Relaxed point defects in Ti3SiN (Cmcm)

Each is one defect in a periodic cell, named by the atoms that it adds and removes. Nearby atoms may have rearranged, and its site needn't be the most stable one. Unless it was free, the lattice is the bulk crystal's, which may come from another functional.

Y in place of one Ti atom (N16Si16Ti47Y), relaxed in LDA:
80
Lattice="6.1568 0 -7.948 -6.1568 0 -7.948 0 10.1823 0" pbc="T T T"
Ti 0.003 3.774 -15.529
Y 0.003 0.512 -13.908
Ti -1.537 5.581 -13.908
Si 0.003 7.613 -13.908
Ti 0.003 3.774 -12.287
Ti -1.543 8.84 -12.228
Ti 1.549 8.84 -12.228
N -3.076 0 -11.917
N -1.537 5.092 -11.918
N 1.543 5.092 -11.918
N 0.003 10.147 -11.763
Ti -3.068 6.416 -11.562
Ti 3.074 6.415 -11.562
Ti -1.545 1.312 -11.497
Ti 1.551 1.311 -11.497
Ti 0.003 6.401 -11.544
Si -3.075 2.593 -9.934
Si 0.003 2.598 -9.917
Si 3.082 2.593 -9.934
Ti -1.534 4.6 -9.932
Ti 1.541 4.6 -9.931
Si -1.543 7.639 -9.918
Si 1.55 7.639 -9.918
Ti 0.003 9.623 -9.861
Ti -3.075 9.659 -9.934
Ti 3.081 9.659 -9.934
Ti -4.606 1.311 -8.371
Ti 4.612 1.312 -8.37
Ti -1.536 1.318 -8.319
Ti 1.542 1.318 -8.319
Ti -3.083 6.415 -8.306
Ti 0.003 6.416 -8.306
Ti 3.089 6.415 -8.306
N -3.074 0 -7.95
N 3.08 0 -7.951
N -4.614 5.093 -7.95
N 4.62 5.092 -7.95
N 0.003 0.005 -7.918
N -1.531 5.105 -7.944
N 1.538 5.105 -7.944
Ti -3.053 3.791 -7.597
Ti 0.003 3.785 -7.568
Ti 3.06 3.791 -7.597
Ti -4.608 8.84 -7.64
Ti 4.614 8.84 -7.64
Ti -1.541 8.86 -7.565
Ti 1.548 8.861 -7.565
Ti -3.058 0.499 -5.96
Ti 0.003 0.523 -5.96
Ti 3.064 0.5 -5.96
Si -1.541 2.528 -5.96
Si 1.547 2.528 -5.96
Si -4.53 2.606 -5.96
Si 4.537 2.606 -5.96
Ti -4.614 5.581 -5.96
Ti -1.54 5.618 -5.96
Ti 1.547 5.618 -5.96
Si -3.1 7.625 -5.96
Si 0.004 7.61 -5.96
Si 3.106 7.625 -5.96
Ti 0.003 3.785 -4.352
Ti -1.541 8.86 -4.354
Ti 1.548 8.861 -4.354
Ti -3.053 3.791 -4.323
Ti 3.06 3.791 -4.323
N -3.074 0 -3.969
N 0.003 0.005 -4.001
N -1.531 5.105 -3.975
N 1.538 5.105 -3.975
Ti -1.536 1.318 -3.6
Ti 1.542 1.318 -3.6
Ti 0.003 6.416 -3.614
Ti 0.003 9.623 -2.058
Si 0.003 2.598 -2.003
Ti -1.534 4.6 -1.988
Ti 1.541 4.6 -1.988
Si -1.543 7.639 -2.002
Si 1.55 7.639 -2.002
Ti 0.003 6.401 -0.376
N 0.003 10.147 -0.157
